Relaxed point defects in Si6C6H7 (Cm)

Each is one defect in a periodic cell, named by the atoms that it adds and removes. Nearby atoms may have rearranged, and its site needn't be the most stable one. Unless it was free, the lattice is the bulk crystal's, which may come from another functional.

One Si vacancy (C36H42Si35), relaxed in r2SCAN:
113
Lattice="0 9.2817 0 -10.2929 -4.6409 0.0248 -11.3807 -13.9226 12.945" pbc="T T T"
H -8.115 -1.548 0.231
H -8.115 1.547 0.231
H -8.118 4.64 0.232
H -5.486 0 0.898
H -5.485 3.093 0.897
H -5.485 6.188 0.897
C -8.337 -1.547 1.303
C -8.337 1.546 1.303
C -8.336 4.64 1.305
H -9.426 -4.641 1.417
H -9.427 -1.552 1.414
H -9.427 1.551 1.414
H -2.899 -1.55 1.536
H -2.899 1.549 1.536
H -2.902 4.64 1.535
C -5.764 -3.094 1.961
C -5.765 0 1.962
C -5.764 3.093 1.961
Si -7.645 -3.095 2.088
Si -7.645 0 2.09
Si -7.645 3.094 2.088
C -3.162 -1.548 2.603
C -3.162 1.547 2.603
C -3.161 4.64 2.603
Si -5.044 -1.548 2.739
Si -5.044 1.547 2.739
Si -5.045 4.64 2.738
H -11.259 -4.641 3.275
H -11.259 -1.547 3.277
H -11.259 1.546 3.277
Si -12.75 -7.735 3.408
Si -12.75 -4.641 3.404
Si -12.75 -1.547 3.408
C -8.036 -6.189 3.931
C -8.036 -3.094 3.931
C -8.036 0 3.933
H -9.13 -6.188 4.045
H -9.13 -3.094 4.045
H -9.13 0 4.048
C -5.485 -4.641 4.581
C -5.485 -1.548 4.582
C -5.485 1.547 4.582
Si -7.374 -4.641 4.758
Si -7.374 -1.548 4.759
Si -7.374 1.547 4.759
C -13.184 -7.737 5.245
C -13.186 -4.641 5.24
C -13.184 -1.546 5.245
Si -4.783 -3.095 5.397
Si -4.784 0 5.396
Si -4.783 3.094 5.397
H -11.009 -6.186 5.925
H -11.009 -3.097 5.925
H -11.006 0 5.93
Si -12.497 -9.282 6.065
Si -12.5 -6.187 6.057
Si -12.5 -3.096 6.057
C -7.77 -7.734 6.602
C -7.77 -4.641 6.601
C -7.77 -1.549 6.602
H -8.865 -7.733 6.709
H -8.865 -4.641 6.709
H -8.865 -1.55 6.709
C -15.512 -10.827 7.268
C -15.512 -7.737 7.268
C -15.515 -4.641 7.266
Si -7.108 -6.187 7.425
Si -7.108 -3.096 7.425
Si -7.111 0 7.423
C -12.916 -9.282 7.907
C -12.922 -6.188 7.892
C -12.922 -3.095 7.892
Si -14.805 -9.282 8.083
Si -14.811 -6.189 8.078
Si -14.811 -3.094 8.078
H -10.733 -7.735 8.564
H -10.742 -4.641 8.572
H -10.733 -1.547 8.564
Si -12.223 -10.835 8.709
Si -12.223 -7.729 8.709
Si -12.233 -4.641 8.706
C -17.802 -13.923 9.293
C -17.793 -10.826 9.295
C -17.793 -7.738 9.295
H -8.603 -9.282 9.372
H -8.593 -6.177 9.382
H -8.593 -3.106 9.382
C -15.25 -12.377 9.925
C -15.232 -9.282 9.932
C -15.25 -6.188 9.925
Si -17.128 -12.377 10.101
Si -17.115 -9.282 10.106
Si -17.128 -6.188 10.101
C -12.662 -10.923 10.534
C -12.662 -7.642 10.534
C -12.658 -4.641 10.54
Si -14.53 -10.836 10.726
Si -14.53 -7.728 10.726
Si -14.534 -4.641 10.716
H -12.204 -10.087 11.06
H -12.204 -8.477 11.06
H -10.456 -6.144 11.221
H -10.456 -3.139 11.221
Si -11.942 -12.42 11.354
Si -11.942 -6.144 11.354
H -17.464 -15.469 11.559
H -17.464 -12.378 11.559
H -17.453 -9.282 11.563
H -14.862 -13.923 12.177
H -14.87 -10.829 12.183
H -14.87 -7.735 12.183
H -12.255 -12.42 12.811
H -12.255 -6.144 12.811
